Relaxed structures: Fm-3m TaN(100) on Pnma PtSi(100)

7 cells of TaN(100) on 3 of PtSi(100), with [01-3] along [011]; the film is strained by +0.1% and −4.9% in the plane and +1.5% along its normal. The learned potential PET-MAD placed the film on the substrate, for up to three pairs of terminations. DFT then relaxed up to 6 Å on each side of the interface, with the rest of the substrate held and the rest of the film rigid, and the same atoms of each slab alone.

The strained slab of Fm-3m TaN(100) alone (42 N and 42 Ta atoms), relaxed in r2SCAN+rVV10:
84
Lattice="3.6061 5.9317 0 -7.2123 5.9317 0 0 0 25.6" pbc="T T F"
N 0.43 1.497 6.797
N -1.116 4.039 6.796
N -5.237 4.887 6.798
N 1.46 5.735 6.791
N -2.661 6.581 6.79
N -0.086 8.277 6.795
N -4.207 9.124 6.791
Ta -1.632 1.921 7.237
Ta 0.945 3.618 7.237
Ta -3.177 4.465 7.238
Ta -0.602 6.159 7.236
Ta -4.722 7.008 7.236
Ta -2.148 8.7 7.237
Ta -3.694 11.241 7.237
Ta 0.421 1.476 9.169
Ta -1.122 4.018 9.169
Ta -5.244 4.866 9.169
Ta 1.452 5.713 9.168
Ta -2.67 6.561 9.168
Ta -0.093 8.254 9.169
Ta -4.213 9.101 9.168
N -1.64 1.901 9.489
N 0.937 3.593 9.489
N -3.185 4.44 9.489
N -0.611 6.136 9.489
N -4.733 6.984 9.489
N -2.154 8.679 9.489
N -3.7 11.22 9.489
N 0.426 1.495 11.404
N -1.116 4.04 11.399
N -5.238 4.889 11.404
N 1.457 5.736 11.398
N -2.665 6.58 11.397
N -0.089 8.275 11.399
N -4.208 9.123 11.392
Ta -1.638 1.928 11.818
Ta 0.941 3.621 11.816
Ta -3.18 4.467 11.817
Ta -0.607 6.163 11.817
Ta -4.727 7.015 11.817
Ta -2.153 8.704 11.816
Ta -3.699 11.243 11.817
Ta 0.39 1.39 13.803
Ta -1.155 3.932 13.803
Ta -5.277 4.779 13.803
Ta 1.42 5.626 13.803
Ta -2.701 6.474 13.803
Ta -0.125 8.169 13.803
Ta -4.246 9.016 13.803
N -1.671 1.81 14.078
N 0.905 3.505 14.078
N -3.216 4.352 14.078
N -0.64 6.047 14.078
N -4.762 6.894 14.078
N -2.186 8.589 14.078
N -3.731 11.131 14.078
N 0.407 1.421 16.061
N -1.139 3.963 16.061
N -5.26 4.81 16.061
N 1.437 5.658 16.061
N -2.684 6.505 16.061
N -0.109 8.2 16.061
N -4.23 9.047 16.061
Ta -1.654 1.843 16.333
Ta 0.922 3.538 16.333
Ta -3.199 4.385 16.333
Ta -0.624 6.08 16.333
Ta -4.745 6.928 16.333
Ta -2.169 8.622 16.333
Ta -3.715 11.164 16.333
Ta 0.395 1.391 18.273
Ta -1.151 3.934 18.273
Ta -5.272 4.781 18.273
Ta 1.425 5.628 18.273
Ta -2.696 6.476 18.273
Ta -0.12 8.17 18.273
Ta -4.242 9.018 18.273
N -1.664 1.817 18.652
N 0.912 3.512 18.652
N -3.21 4.359 18.652
N -0.634 6.054 18.652
N -4.755 6.902 18.652
N -2.179 8.596 18.652
N -3.725 11.138 18.652
